Relaxed structures from a DFT study of SiBr3 adsorbed on Si-terminated TiSi(210) (axes b < c < a)

They can include metastable forms and reference structures, such as a clean host or a free molecule. Learned potentials proposed many of the starting structures, and made any amorphous part.

A slab (Br3Si33Ti32), relaxed in rev-vdW-DF2 with the first 36 atoms held:
68
Lattice="10.9641 0 0 -4.5495 8.8918 0 0 0 25" pbc="T T F"
Si -0.157 1.901 6
Si 4.657 3.206 6
Si -2.432 6.347 6
Si 2.382 7.652 6
Ti 2.087 3.151 6.142
Ti 6.984 4.295 6.142
Ti -0.188 7.597 6.142
Ti 4.709 8.741 6.142
Ti 1.447 0.019 6.636
Ti 6.344 1.162 6.636
Ti -0.828 4.465 6.636
Ti 4.069 5.608 6.636
Si 3.774 1.107 6.778
Si 8.588 2.413 6.778
Si 1.499 5.553 6.778
Si 6.313 6.859 6.778
Si 8.401 0.67 8.426
Si 2.251 1.975 8.426
Si 6.126 5.116 8.426
Si -0.024 6.421 8.426
Ti -0.319 1.92 8.568
Ti 4.578 3.064 8.568
Ti -2.594 6.366 8.568
Ti 2.303 7.51 8.568
Ti 7.73 3.234 9.062
Ti 1.663 4.377 9.062
Ti 5.455 7.68 9.062
Ti -0.612 8.823 9.062
Si 6.182 1.181 9.204
Si -0.907 4.322 9.204
Si 3.907 5.627 9.204
Si -3.182 8.768 9.204
Si -0.155 0.744 10.852
Si 3.72 3.885 10.852
Si -2.43 5.19 10.852
Si 1.445 8.331 10.852
Ti 8.233 0.686 11.043
Ti 2.171 1.831 11.027
Ti 5.961 5.148 11.027
Ti -0.108 6.273 11.033
Ti 5.325 1.999 11.489
Ti -0.734 3.137 11.49
Ti 3.054 6.459 11.516
Ti -3.019 7.592 11.501
Si 1.518 4.363 11.622
Si -0.758 8.799 11.617
Si 7.642 3.12 11.655
Si 5.359 7.576 11.689
Ti 3.575 3.942 13.347
Ti -0.209 0.666 13.355
Si 6.139 3.922 13.401
Ti -2.502 5.087 13.357
Ti 1.313 8.398 13.352
Si 1.319 2.742 13.507
Si -0.96 7.191 13.515
Si 3.903 8.395 13.547
Ti 2.932 0.838 13.756
Ti 0.659 5.285 13.781
Ti 7.848 1.95 13.937
Ti 5.603 6.339 13.965
Si 5.187 1.876 14.145
Si -0.902 3.199 14.13
Si -3.189 7.689 14.146
Si 2.929 6.321 14.184
Si 8.025 4.875 15.796
Br 5.806 5.678 16.531
Br 7.648 2.554 16.569
Br -1.66 5.661 17.512

A slab (Br3Si33Ti32), relaxed in rev-vdW-DF2 with the first 36 atoms held:
68
Lattice="10.9641 0 0 -4.5495 8.8918 0 0 0 25" pbc="T T F"
Si -0.157 1.901 6
Si 4.657 3.206 6
Si -2.432 6.347 6
Si 2.382 7.652 6
Ti 2.087 3.151 6.142
Ti 6.984 4.295 6.142
Ti -0.188 7.597 6.142
Ti 4.709 8.741 6.142
Ti 1.447 0.019 6.636
Ti 6.344 1.162 6.636
Ti -0.828 4.465 6.636
Ti 4.069 5.608 6.636
Si 3.774 1.107 6.778
Si 8.588 2.413 6.778
Si 1.499 5.553 6.778
Si 6.313 6.859 6.778
Si 8.401 0.67 8.426
Si 2.251 1.975 8.426
Si 6.126 5.116 8.426
Si -0.024 6.421 8.426
Ti -0.319 1.92 8.568
Ti 4.578 3.064 8.568
Ti -2.594 6.366 8.568
Ti 2.303 7.51 8.568
Ti 7.73 3.234 9.062
Ti 1.663 4.377 9.062
Ti 5.455 7.68 9.062
Ti -0.612 8.823 9.062
Si 6.182 1.181 9.204
Si -0.907 4.322 9.204
Si 3.907 5.627 9.204
Si -3.182 8.768 9.204
Si -0.155 0.744 10.852
Si 3.72 3.885 10.852
Si -2.43 5.19 10.852
Si 1.445 8.331 10.852
Ti 8.238 0.677 11.043
Ti 2.175 1.833 11.036
Ti 5.96 5.134 11.025
Ti -0.104 6.27 11.024
Ti 5.322 2.005 11.506
Ti -0.736 3.147 11.46
Ti 3.055 6.458 11.505
Ti -3.006 7.591 11.501
Si -0.752 8.8 11.616
Si 7.631 3.115 11.655
Si 1.519 4.373 11.662
Si 5.371 7.56 11.7
Ti -0.166 0.625 13.345
Ti -2.482 5.079 13.335
Ti 3.605 3.944 13.354
Ti 1.328 8.397 13.353
Si 1.385 2.718 13.519
Si 6.172 3.932 13.475
Si -0.938 7.169 13.488
Si 3.919 8.399 13.539
Ti 2.964 0.81 13.773
Ti 7.856 1.939 13.928
Ti 0.653 5.247 13.944
Si -0.873 3.076 13.975
Si 2.908 6.335 14.148
Ti 5.586 6.347 14.072
Si -3.159 7.662 14.148
Si 5.218 1.879 14.184
Si -1.992 4.46 15.648
Br 5.51 6.066 16.476
Br 0.127 5.062 16.649
Br 8.087 2.491 16.694

A slab (Br3Si33Ti32), relaxed in rev-vdW-DF2 with the first 36 atoms held:
68
Lattice="10.9641 0 0 -4.5495 8.8918 0 0 0 25" pbc="T T F"
Si -0.157 1.901 6
Si 4.657 3.206 6
Si -2.432 6.347 6
Si 2.382 7.652 6
Ti 2.087 3.151 6.142
Ti 6.984 4.295 6.142
Ti -0.188 7.597 6.142
Ti 4.709 8.741 6.142
Ti 1.447 0.019 6.636
Ti 6.344 1.162 6.636
Ti -0.828 4.465 6.636
Ti 4.069 5.608 6.636
Si 3.774 1.107 6.778
Si 8.588 2.413 6.778
Si 1.499 5.553 6.778
Si 6.313 6.859 6.778
Si 8.401 0.67 8.426
Si 2.251 1.975 8.426
Si 6.126 5.116 8.426
Si -0.024 6.421 8.426
Ti -0.319 1.92 8.568
Ti 4.578 3.064 8.568
Ti -2.594 6.366 8.568
Ti 2.303 7.51 8.568
Ti 7.73 3.234 9.062
Ti 1.663 4.377 9.062
Ti 5.455 7.68 9.062
Ti -0.612 8.823 9.062
Si 6.182 1.181 9.204
Si -0.907 4.322 9.204
Si 3.907 5.627 9.204
Si -3.182 8.768 9.204
Si -0.155 0.744 10.852
Si 3.72 3.885 10.852
Si -2.43 5.19 10.852
Si 1.445 8.331 10.852
Ti 8.239 0.691 11.036
Ti 2.173 1.83 11.046
Ti 5.953 5.139 11.026
Ti -0.108 6.275 11.031
Ti 5.326 2.005 11.498
Ti -0.745 3.148 11.508
Ti 3.056 6.465 11.451
Ti -3.009 7.585 11.52
Si 7.626 3.137 11.622
Si -0.754 8.8 11.64
Si 1.514 4.369 11.663
Si 5.373 7.564 11.676
Ti 3.583 3.908 13.348
Ti 1.335 8.381 13.341
Ti -0.188 0.631 13.361
Ti -2.463 5.064 13.357
Si 1.308 2.707 13.503
Si 6.186 3.928 13.485
Si -0.946 7.16 13.53
Si 3.93 8.399 13.511
Ti 2.956 0.826 13.81
Ti 7.866 1.917 13.771
Ti 0.686 5.254 13.945
Si 2.937 6.346 14.006
Ti 5.571 6.344 13.973
Si 5.266 1.846 14.154
Si -0.929 3.147 14.18
Si -3.187 7.622 14.204
Si 3.408 4.113 15.818
Br 1.248 5.038 16.6
Br 5.081 5.794 16.59
Br 3.603 2.532 17.469

A slab (Br3Si33Ti32), relaxed in rev-vdW-DF2 with the first 36 atoms held:
68
Lattice="10.9641 0 0 -4.5495 8.8918 0 0 0 25" pbc="T T F"
Si -0.157 1.901 6
Si 4.657 3.206 6
Si -2.432 6.347 6
Si 2.382 7.652 6
Ti 2.087 3.151 6.142
Ti 6.984 4.295 6.142
Ti -0.188 7.597 6.142
Ti 4.709 8.741 6.142
Ti 1.447 0.019 6.636
Ti 6.344 1.162 6.636
Ti -0.828 4.465 6.636
Ti 4.069 5.608 6.636
Si 3.774 1.107 6.778
Si 8.588 2.413 6.778
Si 1.499 5.553 6.778
Si 6.313 6.859 6.778
Si 8.401 0.67 8.426
Si 2.251 1.975 8.426
Si 6.126 5.116 8.426
Si -0.024 6.421 8.426
Ti -0.319 1.92 8.568
Ti 4.578 3.064 8.568
Ti -2.594 6.366 8.568
Ti 2.303 7.51 8.568
Ti 7.73 3.234 9.062
Ti 1.663 4.377 9.062
Ti 5.455 7.68 9.062
Ti -0.612 8.823 9.062
Si 6.182 1.181 9.204
Si -0.907 4.322 9.204
Si 3.907 5.627 9.204
Si -3.182 8.768 9.204
Si -0.155 0.744 10.852
Si 3.72 3.885 10.852
Si -2.43 5.19 10.852
Si 1.445 8.331 10.852
Ti 8.239 0.697 11.036
Ti 2.165 1.829 11.014
Ti 5.963 5.127 11.034
Ti -0.109 6.287 11.042
Ti 5.336 2.024 11.496
Ti -0.738 3.141 11.496
Ti 3.042 6.44 11.483
Ti -3.007 7.59 11.488
Si 1.517 4.354 11.614
Si 5.363 7.556 11.65
Si 7.641 3.126 11.675
Si -0.762 8.836 11.687
Ti -0.215 0.625 13.348
Ti 3.603 3.956 13.348
Ti -2.469 5.097 13.354
Ti 1.317 8.375 13.353
Si 3.867 8.36 13.408
Si 1.326 2.732 13.475
Si 6.194 3.952 13.533
Si -0.945 7.178 13.517
Ti 0.653 5.268 13.758
Ti 7.871 1.889 13.934
Ti 5.566 6.381 13.92
Ti 2.93 0.822 14.069
Si 5.245 1.878 14.13
Si -0.906 3.207 14.144
Si 2.902 6.312 14.134
Si -3.192 7.575 14.105
Si 9.982 0.19 15.626
Br 2.769 0.91 16.485
Br 7.951 1.151 16.517
Br 5.263 6.844 16.57
